Relaxed structures: P63/mmc BaAgP(0001) on I4/mmm Sm2O2Te(103)

6 cells of BaAgP(0001) on 3 of Sm2O2Te(103), with [1-210] along [3-1-1]; the film is strained by +1.9% and −1.9% in the plane and +0.1% along its normal. The learned potential PET-MAD placed the film on the substrate, for up to three pairs of terminations. DFT then relaxed up to 6 Å on each side of the interface, with the rest of the substrate held and the rest of the film rigid, and the same atoms of each slab alone.

The interface (30 Ag, 30 Ba, 42 O, 30 P, 42 Sm and 21 Te atoms), relaxed in r2SCAN+rVV10:
195
Lattice="1.9957 8.7185 0 -11.9742 0 0 0 0 56" pbc="T T F"
O -9.977 3.947 6.774
O -5.985 3.947 6.774
O -1.994 3.947 6.774
Te -9.99 7.798 7.378
Te -5.998 7.798 7.378
Te -2.007 7.798 7.378
Sm -9.98 1.825 7.495
Sm -5.988 1.825 7.495
Sm -1.997 1.825 7.495
Sm -7.984 4.696 7.469
Sm -3.993 4.696 7.469
Sm -0.001 4.696 7.469
O -7.982 2.618 8.137
O -3.991 2.618 8.137
O 0 2.618 8.137
O -9.979 1.351 9.605
O -5.987 1.351 9.605
O -1.996 1.351 9.605
Sm -7.985 7.877 10.127
Sm -3.994 7.877 10.127
Sm -0.003 7.877 10.127
Te -9.972 5.001 10.171
Te -5.981 5.001 10.171
Te -1.989 5.001 10.171
Sm -7.984 2.073 10.329
Sm -3.993 2.073 10.329
Sm -0.002 2.073 10.329
O -9.979 8.667 10.92
O -5.987 8.667 10.92
O -1.996 8.667 10.92
O -7.983 7.29 12.272
O -3.991 7.29 12.272
O 0 7.29 12.272
Sm -7.983 5.093 12.942
Sm -3.991 5.093 12.942
Sm 0 5.093 12.942
Te -9.979 2.245 12.997
Te -5.987 2.245 12.997
Te -1.996 2.245 12.997
Sm -9.979 8.116 13.052
Sm -5.987 8.116 13.052
Sm -1.996 8.116 13.052
O -9.979 5.919 13.723
O -5.987 5.919 13.723
O -1.996 5.919 13.723
O -7.983 4.549 15.173
O -3.991 4.549 15.173
O 0 4.549 15.173
Sm -7.983 2.352 15.843
Sm -3.991 2.352 15.843
Sm 0 2.352 15.843
Te -7.983 8.223 15.899
Te -3.991 8.223 15.899
Te 0 8.223 15.899
Sm -9.979 5.375 15.954
Sm -5.987 5.375 15.954
Sm -1.996 5.375 15.954
O -9.979 3.178 16.624
O -5.987 3.178 16.624
O -1.996 3.178 16.624
O -7.983 1.808 18.075
O -3.991 1.808 18.075
O 0 1.808 18.075
Sm -9.978 8.33 18.745
Sm -5.987 8.33 18.745
Sm -1.996 8.33 18.745
Te -7.983 5.482 18.8
Te -3.991 5.482 18.8
Te 0 5.482 18.8
Sm -9.978 2.634 18.855
Sm -5.987 2.634 18.855
Sm -1.996 2.634 18.855
O -9.978 0.437 19.526
O -5.987 0.437 19.526
O -1.996 0.437 19.526
O -9.98 7.765 20.964
O -5.975 7.772 20.963
O -2 7.76 20.981
Sm -9.981 5.556 21.545
Sm -5.963 5.577 21.559
Sm -2.019 5.552 21.584
Te -7.989 2.745 21.705
Te -0.011 2.71 21.735
Te -4.001 2.681 21.763
Sm -7.976 8.611 21.756
Sm -3.993 8.584 21.774
Sm 0.003 8.575 21.767
O -0.014 6.332 22.35
O -7.973 6.373 22.323
O -3.985 6.365 22.416
O -9.951 5.024 23.823
O -5.99 5.068 23.842
O -2.035 4.987 23.874
Sm -6.046 2.895 24.408
Sm -9.969 2.86 24.543
Sm -0.007 5.795 24.516
Sm -7.987 5.964 24.481
Sm -1.987 2.832 24.566
Sm -3.997 5.834 24.624
Te -9.945 8.627 24.557
Te -5.927 8.704 24.593
Te -1.896 8.547 24.775
O 0.019 3.628 25.213
O -4.063 3.567 25.313
O -7.97 3.751 25.334
Ba -4.612 1.783 27.748
Ba 0.737 7.817 27.771
Ba -7.989 4.535 27.904
Ag -2.723 3.925 29.429
Ag -11.26 0.965 29.509
Ag -6.044 6.78 29.452
P -2.076 1.387 29.59
P -5.372 4.248 29.595
P -8.705 7.15 29.558
Ag -10.565 5.182 29.675
P -1.015 5.74 29.703
Ag -1.907 8.05 29.704
Ag -7.195 2.193 29.779
P -9.66 2.835 29.933
P -4.342 8.604 29.875
Ba -0.302 3.263 31.821
Ba -3.615 6.141 31.825
Ba -8.928 0.31 31.859
Ba -4.562 1.852 31.888
Ba -7.891 4.774 31.898
Ba 0.753 7.67 31.868
P -11.455 0.872 34.118
Ag -2.029 1.349 34.12
P -7.131 2.325 34.118
Ag -9.679 2.802 34.12
P -2.807 3.779 34.118
Ag -5.355 4.255 34.12
P -10.457 5.232 34.118
Ag -1.031 5.708 34.12
P -6.133 6.685 34.118
Ag -8.681 7.161 34.12
P -1.809 8.138 34.118
Ag -4.357 8.614 34.12
Ba -8.904 0.38 36.338
Ba -4.58 1.833 36.338
Ba -0.256 3.287 36.338
Ba -7.907 4.74 36.338
Ba -3.583 6.193 36.338
Ba 0.742 7.646 36.338
Ag -11.455 0.864 38.557
P -2.031 1.339 38.558
Ag -7.131 2.317 38.557
P -9.682 2.792 38.558
Ag -2.807 3.77 38.557
P -5.358 4.245 38.558
Ag -10.457 5.223 38.557
P -1.034 5.699 38.558
Ag -6.133 6.676 38.557
P -8.684 7.152 38.558
Ag -1.809 8.13 38.557
P -4.36 8.605 38.558
Ba -8.905 0.379 40.776
Ba -4.581 1.833 40.776
Ba -0.257 3.286 40.776
Ba -7.907 4.739 40.776
Ba -3.583 6.192 40.776
Ba 0.741 7.645 40.776
P -11.455 0.872 42.995
Ag -2.029 1.349 42.997
P -7.131 2.325 42.995
Ag -9.679 2.802 42.997
P -2.807 3.779 42.995
Ag -5.355 4.255 42.997
P -10.457 5.232 42.995
Ag -1.031 5.708 42.997
P -6.133 6.685 42.995
Ag -8.681 7.161 42.997
P -1.809 8.138 42.995
Ag -4.357 8.614 42.997
Ba -8.883 0.412 45.203
Ba -4.605 1.794 45.23
Ba -0.234 3.318 45.203
Ba -7.931 4.7 45.23
Ba -3.561 6.224 45.203
Ba 0.717 7.606 45.23
P -1.992 1.377 47.237
P -5.318 4.284 47.237
P -8.644 7.19 47.237
Ag -11.551 0.77 47.361
Ag -2.903 3.676 47.361
Ag -6.229 6.582 47.361
Ag -6.999 2.452 47.631
P -9.689 2.807 47.557
Ag -10.325 5.359 47.631
P -1.041 5.713 47.557
Ag -1.677 8.265 47.631
P -4.368 8.62 47.557
Ba -8.953 0.336 49.263
Ba -0.305 3.242 49.263
Ba -3.631 6.148 49.263

The strained slab of P63/mmc BaAgP(0001) alone (30 Ag, 30 Ba and 30 P atoms), relaxed in r2SCAN+rVV10:
90
Lattice="1.9957 8.7185 0 -11.9742 0 0 0 0 34.56" pbc="T T F"
Ba -4.635 1.714 6.57
Ba -7.961 4.621 6.57
Ba 0.688 7.526 6.57
Ag -11.333 0.915 8.209
Ag -2.685 3.822 8.209
Ag -6.011 6.728 8.209
P -2.054 1.27 8.259
P -5.381 4.175 8.259
P -8.707 7.082 8.259
Ag -7.224 2.152 8.463
Ag -10.55 5.059 8.464
Ag -1.9 7.966 8.464
P -9.648 2.754 8.575
P -1 5.66 8.576
P -4.326 8.566 8.576
Ba -8.934 0.263 10.587
Ba -4.565 1.784 10.64
Ba -0.286 3.169 10.587
Ba -7.891 4.69 10.64
Ba -3.611 6.076 10.587
Ba 0.757 7.596 10.64
P -11.455 0.797 12.841
Ag -2.029 1.274 12.844
P -7.131 2.251 12.841
Ag -9.679 2.727 12.844
P -2.807 3.704 12.841
Ag -5.355 4.18 12.844
P -10.457 5.157 12.841
Ag -1.031 5.633 12.844
P -6.133 6.61 12.841
Ag -8.681 7.087 12.844
P -1.809 8.063 12.841
Ag -4.357 8.54 12.844
Ba -8.904 0.305 15.062
Ba -4.58 1.759 15.062
Ba -0.256 3.212 15.062
Ba -7.906 4.665 15.062
Ba -3.582 6.118 15.062
Ba 0.742 7.571 15.062
Ag -11.455 0.789 17.28
P -2.031 1.264 17.281
Ag -7.131 2.242 17.28
P -9.681 2.717 17.281
Ag -2.807 3.695 17.28
P -5.357 4.171 17.281
Ag -10.457 5.149 17.28
P -1.033 5.624 17.281
Ag -6.133 6.602 17.28
P -8.684 7.077 17.281
Ag -1.809 8.055 17.28
P -4.36 8.53 17.281
Ba -8.904 0.304 19.5
Ba -4.58 1.758 19.5
Ba -0.256 3.211 19.5
Ba -7.907 4.664 19.5
Ba -3.583 6.117 19.5
Ba 0.741 7.57 19.5
P -11.455 0.797 21.718
Ag -2.029 1.274 21.72
P -7.131 2.251 21.718
Ag -9.679 2.727 21.72
P -2.807 3.704 21.718
Ag -5.355 4.18 21.72
P -10.457 5.157 21.718
Ag -1.031 5.633 21.72
P -6.133 6.61 21.718
Ag -8.681 7.087 21.72
P -1.809 8.063 21.718
Ag -4.357 8.54 21.72
Ba -8.882 0.337 23.926
Ba -0.234 3.243 23.926
Ba -3.56 6.149 23.926
Ba -4.604 1.719 23.953
Ba -7.931 4.625 23.953
Ba 0.717 7.531 23.953
P -1.992 1.302 25.96
P -5.318 4.209 25.96
P -8.644 7.115 25.96
Ag -11.551 0.695 26.084
Ag -2.903 3.601 26.084
Ag -6.229 6.507 26.084
P -9.689 2.732 26.28
P -1.041 5.638 26.28
P -4.367 8.545 26.28
Ag -6.999 2.377 26.354
Ag -10.325 5.284 26.354
Ag -1.677 8.19 26.354
Ba -8.952 0.261 27.986
Ba -0.304 3.167 27.986
Ba -3.631 6.073 27.986
